Computed properties of Mg2CdBN3 (P63/mmc)

This crystal was modelled from Mg2ZnBN3 (P63/mmc; itself a constructed crystal) by replacing Zn by Cd.

VASP relaxed the cell in r2SCAN, with PBE PAW potentials (B, N, Mg, Cd), a 520 eV cutoff, Gaussian smearing of 0.02 eV. That geometry also served for the hybrid HSE06 (Quantum ESPRESSO). A copy was also relaxed with PBEsol (VASP) and the machine-learned potential PET-OMat-S.

Computing times, on virtual CPUs of a shared AMD EPYC server
Method | k-points | One run
r2SCAN (VASP) | 9×9×2 | not given
r2SCAN (GPAW) | 9×9×2 | 4 min on 8 CPUs
PBEsol (VASP) | 9×9×2 | not given
revTPSS (VASP) | 9×9×2 | not given
HSE06 (Quantum ESPRESSO) | 5×5×1 | not given
TPSSh (VASP) | 5×5×1 | not given
PET-OMat-S | n/a | under 1 s on 1 CPU
One run is the wall time to compute the 14-atom cell from scratch, at fixed geometry with those k-points, plus any analysis of its bands, orbitals and charges, which differs between methods.

{"space_group": "P63/mmc (No. 194)", "abc_angstrom": [3.684, 3.684, 16.348], "angles": [90, 90, 120], "sites": [["B", "2a", 0, 0, 0], ["N", "2c", 0.3333, 0.6667, 0.25], ["N", "4e", 0, 0, 0.0822], ["Mg", "4f", 0.3333, 0.6667, 0.1216], ["Cd", "2b", 0, 0, 0.25]]}

Mg has 4 N at 2.10 to 2.22 Å; Cd has 3 N at 2.13 Å.

Property | r2SCAN | HSE06 | PBEsol | PET-OMat-S
Band gap (eV) | 0.07 | 0.70 | 0.00 | n/a
Formation energy (eV/atom) | −0.691 | n/a | −0.573 | −0.560
Volume per atom (Å³) | 13.72 | n/a | 13.65 | 14.00
Bulk modulus (GPa) | n/a | n/a | 104 | 95
Shear modulus (GPa) | n/a | n/a | 26 | 30
Debye temperature from elasticity (K) | n/a | n/a | 373 | 401
Highest TO phonon at Γ (cm⁻¹) | 1793 | n/a | 1754 | 1777

The r2SCAN gap is so narrow that the bands may be crossed or inverted. GAM in the program VASP disagrees on the formation energy, giving −0.120 eV/atom. Local-orbital LDA in the program SIESTA disagrees on the formation energy, giving −0.891 eV/atom.

At 0 K, r2SCAN finds no imaginary vibration at the zone centre.